Relaxed structures from a DFT study of interstitial H in amorphous Ga-Zn oxide (Ga:Zn = 5:1)

They can include metastable forms and reference structures, such as a clean host or a free molecule. Learned potentials proposed many of the starting structures, and made any amorphous part.

A periodic cell (Ga60HO102Zn12, charge -1), relaxed in r2SCAN:
175
Lattice="12.803 0 0 0 12.803 0 0 0 12.803" pbc="T T T"
O 2.464 8.202 0.012
O 0.417 2.13 0.075
Zn 11.819 10.649 0.05
Ga 9.549 3.129 0.245
Ga 3.966 7.212 0.323
Ga 2.471 9.977 0.263
O 10.113 1.412 0.386
O 5.328 0.225 0.585
O 7.619 6.307 0.612
O 9.031 11.801 0.643
Ga 2.148 2.188 0.784
O 11.012 4.231 0.77
O 10.502 9.322 0.853
O 5.479 4.194 1
O 0.012 7.35 0.993
Ga 7.14 12.489 0.975
Ga 5.818 2.126 1.147
Ga 7.022 7.962 1.075
O 11.938 12.252 1.28
O 2.283 0.362 1.374
O 1.086 10.509 1.402
O 3.882 10.519 1.425
O 8.33 3.571 1.54
Zn 1.171 5.847 1.596
O 5.237 8.033 1.558
Ga 8.761 10.151 1.628
Ga 3.976 12.362 1.611
Ga 7.053 4.931 1.655
O 3.117 6.131 1.809
Ga 10.195 12.717 1.802
Ga 11.488 8.139 1.946
O 7.28 1.294 2.049
O 4.308 2.227 2.187
O 1.899 3.377 2.178
Zn 3.833 4.189 2.234
Ga 0.755 12.375 2.213
O 6.988 11.167 2.268
Ga 10.928 5.016 2.46
O 8.149 8.595 2.462
O 10.343 6.807 2.675
Ga 4.483 9.21 2.8
O 12.684 5.23 2.922
O 9.82 11.087 2.897
Ga 8.626 2.403 3.003
Ga 1.236 9.605 3.058
O 0.091 1.138 3.174
O 9.974 1.068 3.198
O 2.756 8.626 3.299
O 4.582 12.593 3.342
O 7.071 5.241 3.384
O 12.484 8.733 3.407
O 10.081 3.85 3.538
Ga 3.354 6.636 3.634
Ga 1.222 2.546 3.676
Ga 9.109 7.689 3.767
O 1.212 11.377 3.784
Ga 4.335 1.521 3.884
Ga 6.157 11.641 3.866
O 4.177 4.944 3.983
O 4.896 7.612 4.132
O 5.173 10.11 4.293
Ga 11.359 0.905 4.466
Ga 6.296 6.421 4.459
O 2.767 2.155 4.62
Ga 0.264 5.228 4.707
O 1.837 6.222 4.676
Ga 9.759 10.657 4.655
O 8.207 2.642 4.795
O 10.188 8.834 4.839
O 7.784 7.378 4.922
O 5.423 2.483 4.994
O 0.469 3.454 5.102
O 6.646 0.021 5.164
Ga 9.754 3.564 5.332
Zn 11.982 8.075 5.258
O 8.066 10.572 5.415
O 10.795 12.01 5.367
Ga 1.404 12.236 5.385
Ga 4.788 4.167 5.54
O 0.038 0.652 5.691
O 10.92 2.198 5.752
O 11.934 6.146 5.789
Ga 4.544 9.047 5.772
O 3.025 0.041 5.867
Ga 6.983 1.799 5.889
O 5.827 5.602 6.067
O 0.891 8.458 6.215
Zn 7.852 8.804 6.233
Ga 2.064 7.014 6.312
Ga 3.045 1.971 6.537
O 3.786 7.496 6.488
O 9.619 4.832 6.588
O 3.311 10.232 6.598
Ga 12.614 2.4 6.651
Ga 7.403 11.843 6.661
O 0.641 11.27 6.81
O 3.601 3.762 6.881
O 5.938 8.664 7.01
Ga 11.761 12.146 6.952
O 8.094 0.702 7.11
Ga 1.642 9.796 7.228
Ga 3.982 12.055 7.219
O 6.631 3.087 7.287
H 8.459 7.845 7.32
O 5.662 11.362 7.319
O 1.481 1.842 7.512
Ga 11.262 5.379 7.471
Ga 5.504 6.788 7.493
O 4.406 1.183 7.599
O 12.25 3.799 7.832
Zn 8.031 4.48 7.778
O 1.756 6.09 7.835
O 7.917 10.716 8.163
O 12.062 0.726 8.256
O 10.855 11.186 8.308
O 7.096 6.082 8.385
Ga 5.505 2.332 8.539
Zn 3.192 4.824 8.461
O 11.999 6.897 8.491
Ga 6.181 10.015 8.542
O 2.821 11.953 8.729
Ga 1.248 0.378 8.775
Ga 8.411 1.29 8.83
O 9.073 2.974 8.771
O 4.393 6.358 8.93
Ga 0.903 7.252 8.941
O 9.829 8.435 8.89
O 1.403 9.104 8.946
Ga 8.101 7.517 8.984
Ga 9.466 10.201 8.992
O 10.148 5.397 9.124
Zn 0.43 3.208 9.42
O 6.684 1.257 9.516
O 6.687 8.557 9.585
O 0.361 11.827 9.749
Ga 11.334 12.437 9.669
Ga 10.663 7.049 9.838
O 9.517 0.31 9.924
O 4.53 3.222 9.855
O 2.063 4.151 9.938
Ga 10.103 3.793 10.02
O 5.348 10.698 10.131
O 1.47 1.574 10.16
Ga 1.14 10.324 10.342
Ga 3.839 11.7 10.293
Ga 5.207 6.517 10.538
Ga 3.109 2.231 10.565
O 1.203 6.893 10.721
O 8.765 7.11 10.743
O 4.222 0.606 10.798
O 11.755 3.37 10.775
O 9.274 10.375 10.82
O 6.254 5.106 11.026
Ga 6.029 0.854 11.201
Ga 2.084 5.349 11.292
Zn 6.34 9.407 11.336
O 2.626 10.829 11.394
O 9.039 3.936 11.52
O 11.252 7.539 11.47
Ga 9.152 12.102 11.509
O 11.179 12.149 11.543
Zn 8.018 5.594 11.594
O 0.228 9.612 11.741
O 3.816 5.659 11.84
O 5.228 7.834 11.799
Zn 9.509 8.655 11.844
Ga 5.07 3.949 11.854
O 7.339 12.557 11.875
Ga 0.2 7.773 12.035
O 6.168 2.423 12.149
O 3.309 2.877 12.311
Zn 11.903 0.843 12.525
Ga 12.424 3.748 12.47
O 0.953 4.956 12.656
O 7.681 9.311 12.8

A periodic cell (Ga60HO102Zn12, charge -1), relaxed in HSE06:
175
Lattice="12.803 0 0 0 12.803 0 0 0 12.803" pbc="T T T"
O 2.47 8.211 0.021
Zn 11.803 10.661 0.045
O 0.415 2.13 0.067
Ga 9.549 3.14 0.257
Ga 3.963 7.217 0.32
Ga 2.475 9.98 0.276
O 10.107 1.423 0.396
O 5.332 0.217 0.606
O 7.599 6.302 0.63
O 9.033 11.803 0.643
Ga 2.138 2.177 0.778
O 11.019 4.228 0.779
O 10.506 9.327 0.862
O 5.476 4.176 0.986
O 12.8 7.348 0.971
Ga 7.143 12.487 0.982
Ga 5.819 2.111 1.148
Ga 7.027 7.966 1.081
O 11.94 12.258 1.286
O 2.287 0.361 1.383
O 1.097 10.517 1.416
O 3.88 10.523 1.438
O 8.329 3.571 1.548
O 5.24 8.057 1.532
Zn 1.171 5.864 1.581
Ga 8.773 10.154 1.625
Ga 3.978 12.36 1.627
Ga 7.039 4.917 1.657
O 3.121 6.136 1.808
Ga 10.195 12.72 1.804
Ga 11.497 8.144 1.943
O 7.291 1.294 2.041
O 4.331 2.221 2.206
O 1.909 3.352 2.176
Zn 3.836 4.18 2.23
Ga 0.758 12.372 2.219
O 6.994 11.172 2.276
Ga 10.939 5.021 2.464
O 8.16 8.6 2.454
O 10.353 6.813 2.671
Ga 4.483 9.192 2.806
O 12.693 5.235 2.92
O 9.814 11.098 2.898
Ga 8.628 2.398 3.004
Ga 1.245 9.614 3.068
O 0.102 1.132 3.187
O 9.988 1.077 3.194
O 2.758 8.633 3.31
O 6.986 5.184 3.388
O 12.498 8.73 3.397
O 4.582 12.589 3.356
O 10.072 3.87 3.537
Ga 3.359 6.623 3.635
Ga 1.239 2.536 3.678
Ga 9.128 7.708 3.757
O 1.208 11.381 3.795
Ga 4.344 1.517 3.895
Ga 6.151 11.635 3.869
O 4.116 4.914 3.996
O 4.908 7.586 4.088
O 5.174 10.095 4.298
Ga 11.366 0.908 4.467
Ga 6.304 6.418 4.456
O 2.77 2.128 4.629
Ga 0.279 5.235 4.702
O 1.83 6.252 4.676
Ga 9.763 10.67 4.654
O 8.219 2.631 4.796
O 10.197 8.849 4.823
O 7.802 7.359 4.895
O 5.421 2.476 5.014
O 0.49 3.463 5.09
O 6.655 0.015 5.16
Ga 9.759 3.564 5.324
Zn 11.988 8.076 5.253
O 8.082 10.573 5.426
O 10.8 12.017 5.37
Ga 1.403 12.246 5.392
Ga 4.778 4.164 5.535
O 0.037 0.656 5.695
O 10.94 2.213 5.737
O 11.941 6.143 5.782
Ga 4.543 9.077 5.794
O 3.023 0.032 5.884
Ga 6.99 1.798 5.89
O 5.809 5.605 6.055
O 0.889 8.484 6.222
Zn 7.847 8.791 6.213
Ga 2.067 7.054 6.299
Ga 3.048 1.964 6.547
O 3.795 7.51 6.45
Ga 12.633 2.416 6.632
O 9.633 4.816 6.592
O 3.307 10.236 6.63
Ga 7.402 11.843 6.66
O 0.639 11.285 6.816
O 3.609 3.75 6.887
O 5.942 8.662 7.008
Ga 11.76 12.154 6.957
O 8.087 0.701 7.114
Ga 1.632 9.815 7.243
Ga 3.979 12.058 7.236
O 6.64 3.074 7.298
H 8.483 7.85 7.308
O 5.659 11.358 7.313
O 1.477 1.832 7.505
Ga 11.271 5.375 7.465
Ga 5.517 6.789 7.485
O 4.403 1.18 7.611
O 12.27 3.805 7.818
Zn 8.04 4.473 7.781
O 1.761 6.14 7.824
O 7.918 10.73 8.164
O 12.061 0.716 8.267
O 10.855 11.184 8.309
Zn 3.164 4.843 8.434
O 7.106 6.088 8.363
Ga 5.507 2.326 8.542
O 11.992 6.903 8.482
Ga 6.191 10.025 8.542
O 2.819 11.961 8.743
Ga 1.239 0.38 8.778
Ga 8.409 1.29 8.83
O 9.069 2.972 8.799
O 4.403 6.351 8.911
Ga 0.889 7.269 8.94
O 9.814 8.437 8.889
Ga 8.094 7.519 8.98
O 1.387 9.117 8.954
Ga 9.462 10.203 8.986
O 10.169 5.388 9.125
Zn 0.435 3.214 9.422
O 6.686 1.254 9.518
O 6.7 8.574 9.572
Ga 11.328 12.429 9.669
Ga 10.652 7.05 9.821
O 0.36 11.831 9.76
O 9.511 0.301 9.92
O 4.536 3.193 9.876
O 2.058 4.177 9.922
Ga 10.102 3.799 10.035
O 1.487 1.582 10.148
O 5.338 10.688 10.123
Ga 3.835 11.686 10.3
Ga 1.135 10.331 10.355
Ga 5.163 6.485 10.543
Ga 3.128 2.196 10.576
O 1.183 6.903 10.718
O 8.759 7.097 10.729
O 4.234 0.581 10.814
O 11.756 3.377 10.779
O 9.28 10.38 10.812
O 6.236 5.099 11.028
Ga 6.04 0.846 11.199
Ga 2.07 5.359 11.281
Zn 6.324 9.381 11.329
O 11.236 7.561 11.445
O 2.624 10.822 11.4
O 9.048 3.952 11.536
Ga 9.146 12.098 11.504
O 11.17 12.159 11.542
Zn 7.998 5.598 11.6
O 0.223 9.62 11.748
Ga 5.07 3.924 11.849
O 3.799 5.658 11.834
O 5.209 7.818 11.777
Zn 9.495 8.655 11.826
O 7.339 12.552 11.884
Ga 0.174 7.785 12.021
O 6.167 2.405 12.154
O 3.308 2.856 12.313
Zn 11.887 0.849 12.54
Ga 12.424 3.748 12.472
O 0.952 4.952 12.649
O 7.684 9.299 12.794

A periodic cell (Ga60HO102Zn12, charge -1), relaxed in r2SCAN:
175
Lattice="12.803 0 0 0 12.803 0 0 0 12.803" pbc="T T T"
O 0.41 2.099 0.093
O 2.369 8.234 0.054
Ga 9.548 3.186 0.273
Ga 2.384 10.025 0.265
O 10.116 1.467 0.414
Ga 3.846 7.245 0.412
O 9.016 11.811 0.523
O 5.335 0.265 0.581
O 7.512 6.354 0.554
Ga 2.124 2.2 0.843
O 11.016 4.252 0.817
O 10.388 9.302 0.77
O 12.633 7.293 0.891
Ga 7.165 12.524 0.893
Ga 6.857 7.993 1.021
Ga 5.801 2.119 1.21
O 5.495 4.267 1.184
O 11.921 12.248 1.184
O 2.272 0.365 1.375
O 3.859 10.54 1.394
O 1.072 10.538 1.461
O 8.338 3.643 1.602
Zn 1.071 5.927 1.629
O 5.11 8.021 1.646
Ga 8.66 10.149 1.553
Ga 3.962 12.383 1.577
Ga 7.099 5.022 1.722
Ga 10.19 12.735 1.735
O 3.019 6.141 1.877
Ga 11.351 8.105 1.896
O 7.323 1.308 2.002
O 4.265 2.245 2.203
O 6.975 11.214 2.197
Ga 0.72 12.36 2.213
O 1.83 3.351 2.266
Zn 3.724 4.183 2.344
O 7.961 8.615 2.413
Ga 10.925 5.02 2.515
O 10.181 6.746 2.557
O 9.774 11.104 2.731
Ga 4.376 9.306 2.801
Ga 8.689 2.337 2.976
O 12.629 5.442 3.033
O 0.022 1.092 3.13
Ga 1.102 9.602 3.11
O 9.968 0.963 3.252
O 7.388 5.888 3.28
O 2.677 8.639 3.327
O 12.299 8.795 3.312
O 4.575 12.605 3.306
O 10.157 3.748 3.541
Ga 8.77 7.441 3.593
Ga 3.325 6.694 3.667
Ga 1.081 2.504 3.774
O 1.146 11.363 3.83
Ga 6.167 11.664 3.814
Ga 4.25 1.498 3.902
O 4.403 5.075 3.941
H 10.956 8.738 4.2
O 4.852 7.679 4.253
O 5.186 10.139 4.264
O 9.983 8.814 4.425
Ga 9.702 10.694 4.463
Ga 11.386 0.721 4.568
O 2.724 2.221 4.637
Ga 6.269 6.503 4.585
O 8.154 2.672 4.725
Ga 0.259 5.28 4.806
O 1.953 6.101 4.816
O 5.395 2.525 4.912
O 6.575 0.063 5.134
O 0.284 3.485 5.103
O 7.789 7.47 5.16
Ga 9.793 3.382 5.31
O 8.034 10.706 5.252
O 10.976 11.736 5.27
Ga 4.755 4.173 5.534
Ga 1.347 12.206 5.453
O 0.16 0.761 5.625
O 3.014 0.018 5.828
Ga 6.926 1.827 5.824
Ga 4.615 9.003 5.759
O 10.812 1.978 5.861
O 12.015 6.163 6.049
O 5.872 5.544 6.104
Zn 7.822 9.016 6.215
O 1.209 8.369 6.417
Ga 2.996 1.979 6.525
O 9.611 4.712 6.513
Ga 2.229 6.851 6.47
O 3.917 7.454 6.635
Zn 12.013 8.13 6.56
O 3.516 10.232 6.641
Ga 11.692 10.533 6.649
Ga 7.398 11.905 6.598
O 3.551 3.796 6.849
Ga 12.475 2.104 6.881
O 0.72 11.159 6.861
O 6.026 8.672 7.031
O 8.057 0.756 7.074
O 6.617 3.112 7.228
Ga 4.036 12.109 7.179
Ga 1.89 9.8 7.333
Ga 11.231 5.112 7.387
O 5.738 11.463 7.395
O 4.469 1.208 7.461
Ga 5.506 6.763 7.534
O 1.538 1.804 7.6
Zn 7.999 4.462 7.658
O 12.244 3.673 7.876
O 7.946 10.459 7.881
O 1.8 6.022 8.022
O 7.219 6.16 8.23
O 10.828 11.102 8.266
Ga 5.477 2.358 8.48
O 12.117 7.488 8.473
Ga 6.154 10.012 8.517
O 12.167 1.049 8.567
Zn 3.222 4.68 8.592
O 9.501 8.288 8.561
O 2.884 11.964 8.711
Ga 1.264 0.356 8.822
Ga 8.419 1.385 8.774
O 9.082 3.084 8.79
Ga 9.436 10.127 8.91
O 4.449 6.284 8.992
Ga 1.036 7.346 9.014
O 10.454 5.462 9.09
O 1.711 9.132 9.08
Ga 7.962 7.449 9.229
O 6.711 1.421 9.508
Zn 0.353 2.956 9.512
Ga 11.326 12.472 9.47
Ga 10.708 7.217 9.647
O 6.575 8.547 9.632
O 0.33 11.746 9.626
O 4.421 3.259 9.689
O 9.448 0.234 9.753
Ga 10.152 3.871 10.037
O 1.973 4.042 10.053
O 5.356 10.736 10.106
O 1.546 1.43 10.303
Ga 3.869 11.781 10.295
Ga 1.2 10.381 10.367
Ga 3.103 2.289 10.601
Ga 5.076 6.535 10.655
O 9.148 10.317 10.705
O 4.284 0.685 10.772
O 1.125 6.845 10.779
O 8.815 7.052 10.794
O 11.722 3.343 10.862
O 6.159 5.123 11.09
Ga 6.059 0.999 11.184
Ga 1.999 5.298 11.345
O 11.237 7.844 11.25
Zn 6.213 9.479 11.354
O 2.663 10.928 11.429
Ga 9.129 12.085 11.382
O 11.123 12.166 11.405
O 9.056 3.986 11.526
Zn 7.949 5.556 11.632
O 0.316 9.701 11.815
O 7.339 12.645 11.795
O 3.733 5.687 11.921
O 5.151 7.87 11.892
Zn 9.454 8.667 11.851
Ga 0.143 7.853 12.002
Ga 5.015 4.049 12.094
O 6.139 2.525 12.222
Zn 11.884 0.831 12.435
O 3.334 2.925 12.373
Ga 12.42 3.718 12.544
O 0.954 4.908 12.763
O 7.573 9.339 12.759
Zn 11.723 10.672 12.78

A periodic cell (Ga60HO102Zn12, charge -1), relaxed in HSE06:
175
Lattice="12.803 0 0 0 12.803 0 0 0 12.803" pbc="T T T"
O 0.409 2.107 0.088
O 2.383 8.249 0.065
Ga 9.55 3.195 0.28
Ga 2.397 10.032 0.27
O 10.11 1.476 0.419
Ga 3.847 7.252 0.418
O 9.015 11.813 0.518
O 5.34 0.259 0.595
O 7.496 6.351 0.559
Ga 2.117 2.198 0.836
O 11.021 4.247 0.828
O 10.385 9.304 0.767
O 12.624 7.305 0.876
Ga 7.169 12.524 0.893
Ga 6.859 7.994 1.026
Ga 5.807 2.105 1.213
O 5.498 4.265 1.196
O 11.921 12.251 1.185
O 2.276 0.37 1.376
O 3.86 10.552 1.403
Ga 8.661 10.151 1.546
O 1.082 10.549 1.456
O 8.336 3.641 1.606
Zn 1.068 5.951 1.621
O 5.111 8.037 1.64
Ga 3.964 12.392 1.585
Ga 7.101 5.02 1.728
Ga 10.189 12.734 1.732
O 3.019 6.153 1.886
Ga 11.346 8.108 1.888
O 7.334 1.307 1.994
O 4.284 2.243 2.211
O 6.977 11.221 2.198
Ga 0.724 12.362 2.211
O 1.845 3.334 2.265
Zn 3.725 4.18 2.351
O 7.969 8.616 2.404
Ga 10.932 5.024 2.52
O 10.183 6.747 2.553
O 9.758 11.114 2.728
Ga 4.369 9.308 2.801
Ga 8.694 2.331 2.972
O 12.63 5.459 3.034
O 0.035 1.085 3.139
Ga 1.103 9.609 3.102
O 9.986 0.972 3.24
O 7.378 5.898 3.277
O 2.676 8.648 3.329
O 12.302 8.801 3.291
O 4.572 12.609 3.313
O 10.149 3.76 3.541
Ga 8.774 7.446 3.584
Ga 3.328 6.692 3.673
Ga 1.092 2.499 3.773
O 1.143 11.364 3.825
Ga 6.157 11.665 3.809
Ga 4.257 1.503 3.905
O 4.386 5.069 3.951
H 10.961 8.748 4.177
O 4.851 7.676 4.254
O 5.188 10.134 4.26
O 9.993 8.821 4.402
Ga 9.708 10.696 4.457
Ga 11.395 0.721 4.563
O 2.727 2.2 4.641
Ga 6.274 6.511 4.591
O 8.164 2.653 4.72
Ga 0.269 5.283 4.803
O 1.953 6.117 4.825
O 5.401 2.523 4.915
O 6.593 0.053 5.125
O 0.291 3.492 5.076
O 7.8 7.47 5.149
Ga 9.797 3.369 5.301
O 8.061 10.704 5.275
O 10.981 11.737 5.258
Ga 4.758 4.169 5.536
Ga 1.343 12.201 5.451
O 0.159 0.756 5.627
O 3.005 0.004 5.836
Ga 6.932 1.82 5.82
Ga 4.616 9.005 5.762
O 10.821 1.975 5.853
O 5.865 5.549 6.099
O 12.019 6.142 6.057
Zn 7.819 9.015 6.209
O 1.209 8.364 6.436
Ga 2.992 1.968 6.526
O 9.616 4.683 6.516
Ga 2.236 6.858 6.478
O 3.924 7.455 6.634
Zn 12.011 8.114 6.564
O 3.513 10.225 6.647
Ga 11.688 10.537 6.646
Ga 7.398 11.902 6.599
O 3.554 3.783 6.842
O 0.718 11.148 6.85
Ga 12.467 2.071 6.9
O 6.029 8.673 7.027
O 8.046 0.753 7.081
O 6.62 3.102 7.224
Ga 4.031 12.102 7.181
Ga 1.886 9.8 7.334
O 4.471 1.198 7.447
Ga 11.233 5.083 7.38
O 5.734 11.457 7.383
Ga 5.508 6.764 7.534
O 1.537 1.783 7.598
Zn 7.998 4.456 7.661
O 12.251 3.653 7.869
O 7.94 10.474 7.896
O 1.81 6.04 8.031
O 7.22 6.165 8.222
O 10.828 11.1 8.27
Ga 5.475 2.344 8.466
O 12.122 7.508 8.488
Ga 6.155 10.021 8.516
O 12.168 1.037 8.573
Zn 3.222 4.673 8.588
O 9.493 8.292 8.565
O 2.89 11.972 8.719
Ga 1.269 0.358 8.835
Ga 8.416 1.386 8.777
O 9.076 3.085 8.813
Ga 9.432 10.131 8.909
O 4.46 6.278 8.992
Ga 1.038 7.357 9.017
O 10.473 5.457 9.083
O 1.712 9.141 9.083
Ga 7.955 7.453 9.223
O 6.708 1.426 9.508
Zn 0.363 2.97 9.516
Ga 11.326 12.465 9.472
Ga 10.703 7.215 9.631
O 6.577 8.556 9.619
O 0.337 11.749 9.632
O 9.446 0.233 9.75
O 4.41 3.238 9.66
Ga 10.152 3.88 10.046
O 1.978 4.057 10.061
O 5.349 10.732 10.102
O 1.556 1.445 10.298
Ga 3.869 11.779 10.299
Ga 1.201 10.381 10.37
Ga 3.115 2.288 10.602
Ga 5.053 6.511 10.664
O 9.154 10.323 10.702
O 4.291 0.678 10.783
O 1.122 6.859 10.783
O 8.798 7.043 10.782
O 11.724 3.361 10.864
O 6.137 5.109 11.105
Ga 6.063 1.006 11.182
O 11.212 7.828 11.243
Ga 1.989 5.311 11.349
Zn 6.196 9.458 11.347
O 2.661 10.925 11.431
Ga 9.125 12.087 11.375
O 11.117 12.176 11.402
O 9.066 4 11.538
Zn 7.933 5.555 11.634
Zn 9.439 8.664 11.842
O 0.298 9.697 11.8
O 7.343 12.659 11.8
O 3.72 5.688 11.934
O 5.144 7.853 11.886
Ga 0.109 7.857 11.986
Ga 5.007 4.049 12.129
O 6.125 2.521 12.231
Zn 11.87 0.839 12.449
O 3.336 2.924 12.374
Ga 12.418 3.724 12.546
O 0.947 4.914 12.763
O 7.566 9.333 12.758
Zn 11.714 10.68 12.768
